Relaxed structures: P212121 Ag2GeO3(001) on P3221 SiO2(10-11)

2 cells of Ag2GeO3(001) on 2 of SiO2(10-11), with [100] along [1-210]; the film is strained by +4.8% and −1.3% in the plane and −2.7% along its normal. The learned potential PET-MAD placed the film on the substrate, for up to three pairs of terminations. DFT then relaxed up to 6 Å on each side of the interface, with the rest of the substrate held and the rest of the film rigid, and the same atoms of each slab alone.

The interface (40 Ag, 20 Ge, 132 O and 36 Si atoms), relaxed in r2SCAN+rVV10:
228
Lattice="4.874 0 0 0 13.6808 0 0 0 57.6" pbc="T T F"
O 3.217 0.142 6.548
O 0.78 6.982 6.548
O 3.18 5.485 6.695
O 0.743 12.325 6.695
Si 2.142 6.693 7.158
Si 4.579 13.533 7.158
O 1.702 3.316 7.28
O 4.139 10.157 7.28
Si 2.88 4.304 7.738
Si 0.443 11.144 7.738
O 0.51 1.047 7.892
O 2.947 7.887 7.892
Si 0.67 2.579 8.285
O 4.133 3.442 8.302
Si 3.107 9.419 8.285
O 1.696 10.282 8.302
O 1.983 5.482 8.737
O 4.42 12.323 8.737
O 1.455 2.608 9.735
O 3.892 9.449 9.735
O 3.413 0.697 10.106
Si 1.172 5.924 10.127
O 0.976 7.538 10.106
Si 3.609 12.764 10.127
O 4.59 5.261 10.328
O 2.153 12.101 10.328
Si 2.519 1.904 10.745
Si 0.082 8.745 10.745
O 3.544 3.045 11.324
O 2.13 5.372 11.303
O 1.107 9.886 11.324
O 4.567 12.213 11.303
Si 3.569 4.657 11.45
Si 1.132 11.497 11.45
O 1.675 1.264 11.96
O 4.112 8.105 11.96
O 4.112 5.041 12.918
O 1.675 11.881 12.918
Si 1.132 1.648 13.428
Si 3.569 8.488 13.428
O 4.529 1.033 13.623
O 1.107 3.26 13.555
O 2.092 7.874 13.623
O 3.544 10.1 13.555
Si 0.173 4.455 14.1
Si 2.61 11.295 14.1
O 2.092 1.036 14.577
O 1.107 5.65 14.645
O 4.529 7.876 14.577
O 3.544 12.49 14.645
Si 3.569 0.421 14.772
Si 1.132 7.262 14.772
O 4.112 3.869 15.282
O 1.675 10.709 15.282
O 4.112 0.805 16.24
O 1.675 7.645 16.24
Si 3.569 4.253 16.75
Si 1.132 11.093 16.75
O 2.092 3.638 16.945
O 3.544 5.864 16.877
O 4.529 10.478 16.945
O 1.107 12.705 16.877
Si 0.173 0.219 17.422
Si 2.61 7.059 17.422
O 4.529 3.641 17.898
O 2.092 10.481 17.898
O 1.107 1.414 17.967
O 3.544 8.255 17.967
Si 1.132 3.026 18.093
Si 3.569 9.866 18.093
O 1.675 6.474 18.603
O 4.112 13.314 18.603
O 1.675 3.41 19.562
O 4.112 10.25 19.562
Si 3.563 0.01 20.067
O 3.574 1.626 20.104
Si 1.15 6.869 20.087
O 4.54 6.281 20.279
O 1.083 8.477 20.287
O 2.091 13.06 20.279
Si 2.689 2.834 20.683
Si 0.105 9.665 20.794
O 3.641 4.022 21.185
O 2.115 6.226 21.214
O 4.523 13.112 21.227
Si 3.599 5.62 21.412
O 1.033 10.863 21.361
Si 1.116 12.483 21.443
O 1.87 2.241 21.932
O 3.94 9.103 21.915
O 4.104 5.915 22.906
O 1.673 12.913 22.891
Si 1.331 2.618 23.393
Si 3.369 9.479 23.384
O 4.788 1.853 23.483
O 3.478 11.081 23.545
O 1.179 4.218 23.555
O 1.853 9.008 23.709
Si 0.172 5.383 24.119
Si 2.532 12.283 24.117
O 2.397 2.124 24.544
O 1.112 6.649 24.539
O 4.249 8.7 24.494
O 3.566 13.442 24.63
Si 3.834 1.347 24.676
Si 0.894 8.228 24.757
O 1.583 11.746 25.28
O 4.227 4.855 25.376
O 4.683 1.733 26.002
Ag 2.402 3.966 26.328
O 1.124 8.581 26.344
Ag 2.717 10.736 26.721
Ag 0.108 12.306 26.844
Ag 0.271 5.256 27.242
Ge 4.467 1.73 27.741
O 3.775 7.307 27.836
Ge 0.087 8.629 27.784
O 3.489 0.255 27.888
O 4.187 10.133 28.121
O 3.807 3.259 28.157
O 1.109 1.548 28.624
O 1.613 5.591 28.842
O 1.282 12.342 28.906
Ge 2.137 0.141 29.042
O 1.323 8.423 29.032
Ge 2.482 7.065 29.061
Ag 2.601 10.498 29.703
Ag 2.501 3.528 29.788
O 2.937 0.371 30.589
Ag 4.667 5.418 30.71
O 3.2 7.135 30.656
Ag 4.585 12.35 30.698
Ag 4.405 1.96 31.269
Ag 4.463 8.885 31.28
O 1.046 3.65 31.379
O 1.079 10.532 31.37
Ag 1.618 0.167 32.263
Ag 1.618 7.007 32.263
Ge 1.911 3.631 32.903
O 3.133 4.949 32.901
Ge 1.911 10.471 32.903
O 3.133 11.789 32.901
O 2.753 2.151 33.166
O 2.753 8.992 33.166
O 0.314 6.72 33.916
O 0.314 13.56 33.916
O 0.693 3.919 34.179
Ge 4.348 5.24 34.179
O 0.693 10.76 34.179
Ge 4.348 12.08 34.179
Ag 4.052 1.86 34.824
Ag 4.052 8.7 34.824
O 3.508 5.165 35.715
O 3.508 12.005 35.715
Ag 1.958 0.006 35.811
Ag 1.958 6.847 35.811
Ag 2.15 3.426 36.38
Ag 2.15 10.266 36.38
O 0.598 1.745 36.474
O 0.598 8.585 36.474
Ag 0.053 5.281 37.364
Ag 0.053 12.121 37.364
O 3.411 0.501 38.007
Ge 4.632 1.819 38.009
O 3.411 7.341 38.007
Ge 4.632 8.659 38.009
O 3.791 3.299 38.271
O 3.791 10.14 38.271
O 1.358 5.568 39.017
O 1.358 12.409 39.017
Ge 2.195 0.21 39.285
O 0.972 1.527 39.288
Ge 2.195 7.05 39.285
O 0.972 8.367 39.288
Ag 2.492 3.586 39.928
Ag 2.492 10.426 39.928
O 3.034 0.283 40.82
O 3.034 7.123 40.82
Ag 4.587 5.442 40.907
Ag 4.587 12.283 40.907
Ag 4.394 2.022 41.491
Ag 4.394 8.863 41.491
O 1.072 3.706 41.574
O 1.072 10.546 41.574
Ag 1.618 0.167 42.471
Ag 1.618 7.007 42.471
Ge 1.911 3.631 43.11
O 3.133 4.949 43.108
Ge 1.911 10.471 43.11
O 3.133 11.789 43.108
O 2.753 2.151 43.374
O 2.753 8.992 43.374
O 0.314 6.72 44.123
O 0.314 13.56 44.123
O 0.693 3.919 44.386
Ge 4.348 5.24 44.386
O 0.693 10.76 44.386
Ge 4.348 12.08 44.386
Ag 4.052 1.86 45.031
Ag 4.052 8.7 45.031
O 3.508 5.165 45.922
O 3.508 12.005 45.922
Ag 2.035 0.09 46.063
Ag 2.035 6.93 46.063
Ag 2.186 3.454 46.552
Ag 2.186 10.295 46.552
O 0.677 1.811 46.728
O 0.677 8.651 46.728
Ag 0.12 5.354 47.439
Ag 0.12 12.195 47.439
O 3.576 0.588 48.26
O 3.576 7.429 48.26
Ge 4.856 1.803 48.351
Ge 4.856 8.643 48.351
O 4.233 3.35 48.794
O 4.233 10.191 48.794
O 1.618 5.569 48.897
O 1.618 12.41 48.897
Ge 2.438 0.105 49.593
O 1.229 1.437 49.596
Ag 2.076 3.555 49.64
Ge 2.438 6.946 49.593
O 1.229 8.278 49.596
Ag 2.076 10.395 49.64
Ag 4.464 4.954 50.38
Ag 4.464 11.794 50.38
O 3.265 6.605 51.032
O 3.265 13.445 51.032

The strained slab of P212121 Ag2GeO3(001) alone (40 Ag, 20 Ge and 60 O atoms), relaxed in r2SCAN+rVV10:
120
Lattice="4.874 0 0 0 13.6808 0 0 0 38.4" pbc="T T F"
O 0.787 2.221 6.843
O 0.786 9.059 6.843
Ag 1.979 3.913 7.465
Ag 1.978 10.752 7.464
Ag 4.464 5.322 8.18
Ag 4.465 12.162 8.181
O 3.601 0.602 8.268
Ge 4.821 1.924 8.286
O 3.6 7.441 8.268
Ge 4.82 8.764 8.287
O 4.001 3.309 8.962
O 3.999 10.149 8.961
O 1.734 5.518 9.083
O 1.735 12.359 9.081
Ge 2.359 0.23 9.511
Ge 2.358 7.07 9.512
O 1.07 1.433 9.626
O 1.069 8.273 9.627
Ag 2.496 3.525 10.417
Ag 2.496 10.366 10.416
O 3.086 0.212 11.117
O 3.086 7.053 11.118
Ag 4.607 5.421 11.266
Ag 4.606 12.261 11.267
Ag 4.437 1.926 11.801
Ag 4.437 8.767 11.801
O 1.012 3.699 11.954
O 1.012 10.54 11.954
Ag 1.619 0.158 12.812
Ag 1.619 6.998 12.812
Ge 1.912 3.622 13.452
O 3.134 4.94 13.45
Ge 1.912 10.463 13.452
O 3.134 11.78 13.45
O 2.754 2.143 13.715
O 2.754 8.983 13.715
O 0.315 6.711 14.465
O 0.315 13.552 14.465
O 0.694 3.911 14.727
Ge 4.349 5.231 14.728
O 0.694 10.751 14.727
Ge 4.349 12.071 14.728
Ag 4.053 1.851 15.373
Ag 4.053 8.691 15.373
O 3.509 5.156 16.264
O 3.509 11.996 16.264
Ag 1.959 6.838 16.36
Ag 1.959 13.678 16.36
Ag 2.151 3.417 16.929
Ag 2.151 10.257 16.929
O 0.599 1.736 17.023
O 0.599 8.576 17.023
Ag 0.054 5.272 17.913
Ag 0.054 12.112 17.913
O 3.412 0.492 18.556
Ge 4.633 1.81 18.558
O 3.412 7.332 18.556
Ge 4.633 8.651 18.558
O 3.792 3.291 18.82
O 3.792 10.131 18.82
O 1.359 5.56 19.566
O 1.359 12.4 19.566
Ge 2.196 0.201 19.834
O 0.974 1.518 19.837
Ge 2.196 7.041 19.834
O 0.974 8.359 19.837
Ag 2.493 3.577 20.477
Ag 2.493 10.417 20.477
O 3.035 0.274 21.369
O 3.035 7.114 21.369
Ag 4.588 5.433 21.456
Ag 4.588 12.274 21.456
Ag 4.395 2.014 22.04
Ag 4.395 8.854 22.04
O 1.073 3.697 22.123
O 1.073 10.538 22.123
Ag 1.619 0.158 23.02
Ag 1.619 6.998 23.02
Ge 1.912 3.622 23.659
O 3.134 4.94 23.657
Ge 1.912 10.463 23.659
O 3.134 11.78 23.657
O 2.754 2.143 23.923
O 2.754 8.983 23.923
O 0.315 6.711 24.672
O 0.315 13.552 24.672
O 0.694 3.911 24.935
Ge 4.349 5.231 24.935
O 0.694 10.751 24.935
Ge 4.349 12.071 24.935
Ag 4.053 1.851 25.58
Ag 4.053 8.691 25.58
O 3.509 5.156 26.471
O 3.509 11.996 26.471
Ag 2.037 0.081 26.612
Ag 2.037 6.921 26.612
Ag 2.188 3.446 27.101
Ag 2.188 10.286 27.101
O 0.678 1.802 27.277
O 0.678 8.643 27.277
Ag 0.121 5.345 27.988
Ag 0.121 12.186 27.988
O 3.577 0.58 28.809
O 3.577 7.42 28.809
Ge 4.857 1.794 28.9
Ge 4.857 8.634 28.9
O 4.234 3.342 29.343
O 4.234 10.182 29.343
O 1.619 5.561 29.446
O 1.619 12.401 29.446
Ge 2.439 0.096 30.142
O 1.23 1.429 30.145
Ge 2.439 6.937 30.142
O 1.23 8.269 30.145
Ag 2.077 3.546 30.189
Ag 2.077 10.386 30.189
Ag 4.465 4.945 30.929
Ag 4.465 11.785 30.929
O 3.266 6.596 31.581
O 3.266 13.436 31.581

The interface (40 Ag, 20 Ge, 132 O and 36 Si atoms), relaxed in r2SCAN+rVV10:
228
Lattice="4.874 0 0 0 13.6808 0 0 0 60.48" pbc="T T F"
O 4.256 2.595 7.55
O 1.819 9.435 7.55
Si 3.633 3.105 8.843
Si 1.196 9.945 8.843
O 3.651 4.836 9.042
O 1.214 11.677 9.042
O 2.072 2.795 9.23
O 4.509 9.635 9.23
Si 3.029 5.871 10.005
Si 0.592 12.712 10.005
O 1.151 0.482 10.101
O 3.588 7.322 10.101
O 4.458 2.668 10.239
O 2.021 9.509 10.239
Si 1.095 2.146 10.292
Si 3.532 8.986 10.292
O 1.733 5.514 10.848
O 4.17 12.354 10.848
O 1.631 2.411 11.799
O 4.068 9.251 11.799
Si 1.123 5.906 12.322
Si 3.56 12.747 12.322
O 3.544 0.659 12.425
O 4.487 5.304 12.417
O 1.107 7.499 12.425
O 2.05 12.145 12.417
Si 2.595 1.862 12.951
Si 0.158 8.702 12.951
O 2.075 5.252 13.437
O 4.512 12.092 13.437
O 3.544 3.045 13.496
O 1.107 9.886 13.496
Si 3.569 4.657 13.623
Si 1.132 11.497 13.623
O 1.675 1.264 14.133
O 4.112 8.105 14.133
O 4.112 5.041 15.091
O 1.675 11.881 15.091
Si 1.132 1.648 15.601
Si 3.569 8.488 15.601
O 1.107 3.26 15.728
O 3.544 10.1 15.728
O 4.529 1.033 15.796
O 2.092 7.874 15.796
Si 0.173 4.455 16.273
Si 2.61 11.295 16.273
O 2.092 1.036 16.749
O 4.529 7.876 16.749
O 1.107 5.65 16.817
O 3.544 12.49 16.817
Si 3.569 0.421 16.944
Si 1.132 7.262 16.944
O 4.112 3.869 17.454
O 1.675 10.709 17.454
O 4.112 0.805 18.413
O 1.675 7.645 18.413
Si 3.569 4.253 18.922
Si 1.132 11.093 18.922
O 3.544 5.864 19.049
O 1.107 12.705 19.049
O 2.092 3.638 19.117
O 4.529 10.478 19.117
Si 0.173 0.219 19.594
Si 2.61 7.059 19.594
O 1.107 1.414 20.139
O 4.529 3.641 20.071
O 3.544 8.255 20.139
O 2.092 10.481 20.071
Si 1.132 3.026 20.266
Si 3.569 9.866 20.266
O 1.675 6.474 20.776
O 4.112 13.314 20.776
O 1.675 3.41 21.734
O 4.112 10.25 21.734
Si 3.627 0.02 22.271
O 3.592 1.633 22.334
Si 1.182 6.837 22.286
O 1.079 8.447 22.396
O 2.152 13.112 22.51
O 4.627 6.167 22.587
Si 2.613 2.784 22.896
Si 0.194 9.692 22.912
O 2.193 6.272 23.403
O 1.182 10.865 23.388
O 4.593 13.083 23.408
O 3.531 3.965 23.471
Si 1.192 12.46 23.632
Si 3.605 5.559 23.687
O 1.631 2.148 24.002
O 4.074 9.259 24.095
O 1.688 12.742 25.137
O 4.018 5.786 25.231
O 4.403 1.882 25.529
Si 1.026 2.477 25.459
O 1.972 9.021 25.623
Si 3.509 9.486 25.577
O 1.083 4.079 25.694
O 3.51 11.034 26.063
Si 0.349 5.404 26.247
O 1.364 6.635 26.271
Si 2.54 12.283 26.441
O 1.96 1.79 26.583
O 4.44 8.607 26.575
Si 1.145 8.174 26.737
Si 3.527 1.389 26.822
O 3.554 13.449 26.882
O 1.496 11.947 27.645
O 4.732 5.178 27.787
O 4.065 2.078 28.137
O 1.604 8.384 28.23
Ag 2.876 3.684 28.842
Ag 3.31 9.45 28.76
Ge 0.876 12.03 29.28
Ag 0.931 1.844 29.449
Ge 0.467 5.385 29.437
O 2.206 5.707 29.525
O 4.746 10.689 29.677
O 4.689 13.382 29.66
O 4.565 6.815 30.131
O 0.238 3.978 30.387
Ag 0.944 9.027 30.402
O 2.239 12.006 30.407
Ge 3.338 13.345 30.832
O 2.446 1.133 30.855
Ge 3.037 6.431 30.951
O 2.284 7.852 31.549
Ag 3.476 3.041 31.589
Ag 3.438 10.003 31.629
O 3.345 5.463 32.355
O 3.985 13.056 32.444
Ag 0.658 1.114 32.627
Ag 0.41 7.856 32.904
Ag 0.476 4.62 33.091
Ag 0.49 11.492 33.093
O 1.929 2.874 33.294
O 1.914 9.871 33.311
Ag 2.506 6.419 34.164
Ag 2.506 13.259 34.164
O 4.021 1.637 34.801
Ge 2.8 2.955 34.803
O 4.021 8.477 34.801
Ge 2.8 9.795 34.803
O 3.641 4.434 35.067
O 3.641 11.275 35.067
O 1.202 6.706 35.816
O 1.202 13.547 35.816
Ge 0.362 1.346 36.079
O 1.581 2.666 36.079
Ge 0.362 8.186 36.079
O 1.581 9.507 36.079
Ag 0.066 4.726 36.725
Ag 0.066 11.566 36.725
O 4.396 1.421 37.615
O 4.396 8.262 37.615
Ag 2.846 6.579 37.711
Ag 2.846 13.42 37.711
Ag 3.038 3.16 38.28
Ag 3.038 10.001 38.28
O 1.486 4.841 38.375
O 1.486 11.681 38.375
Ag 0.942 1.305 39.264
Ag 0.942 8.146 39.264
Ge 0.646 4.767 39.91
O 4.299 6.085 39.907
Ge 0.646 11.607 39.91
O 4.299 12.926 39.907
O 4.679 3.287 40.172
O 4.679 10.127 40.172
O 2.247 1.017 40.917
O 2.247 7.858 40.917
O 1.861 5.059 41.188
Ge 3.083 6.376 41.185
O 1.861 11.899 41.188
Ge 3.083 13.216 41.185
Ag 3.38 3 41.828
Ag 3.38 9.841 41.828
O 3.922 6.303 42.721
O 3.922 13.143 42.721
Ag 0.602 1.144 42.808
Ag 0.602 7.984 42.808
Ag 0.408 4.563 43.391
Ag 0.408 11.404 43.391
O 1.961 2.88 43.475
O 1.961 9.72 43.475
Ag 2.506 6.419 44.371
Ag 2.506 13.259 44.371
O 4.021 1.637 45.009
Ge 2.8 2.955 45.01
O 4.021 8.477 45.009
Ge 2.8 9.795 45.01
O 3.641 4.434 45.274
O 3.641 11.275 45.274
O 1.202 6.706 46.024
O 1.202 13.547 46.024
Ge 0.362 1.346 46.286
O 1.581 2.666 46.286
Ge 0.362 8.186 46.286
O 1.581 9.507 46.286
Ag 0.066 4.726 46.932
Ag 0.066 11.566 46.932
O 4.396 1.421 47.822
O 4.396 8.262 47.822
Ag 2.924 6.496 47.963
Ag 2.924 13.337 47.963
Ag 3.075 3.132 48.452
Ag 3.075 9.972 48.452
O 1.566 4.775 48.628
O 1.566 11.615 48.628
Ag 1.008 1.232 49.339
Ag 1.008 8.072 49.339
O 4.464 5.997 50.16
O 4.464 12.838 50.16
Ge 0.87 4.783 50.252
Ge 0.87 11.624 50.252
O 0.247 3.235 50.694
O 0.247 10.076 50.694
O 2.506 1.016 50.797
O 2.506 7.857 50.797
Ag 2.964 3.031 51.54
O 2.117 5.148 51.496
Ge 3.326 6.481 51.493
Ag 2.964 9.871 51.54
O 2.117 11.989 51.496
Ge 3.326 13.321 51.493
Ag 0.479 1.632 52.281
Ag 0.479 8.473 52.281
O 4.154 6.822 52.933
O 4.154 13.662 52.933
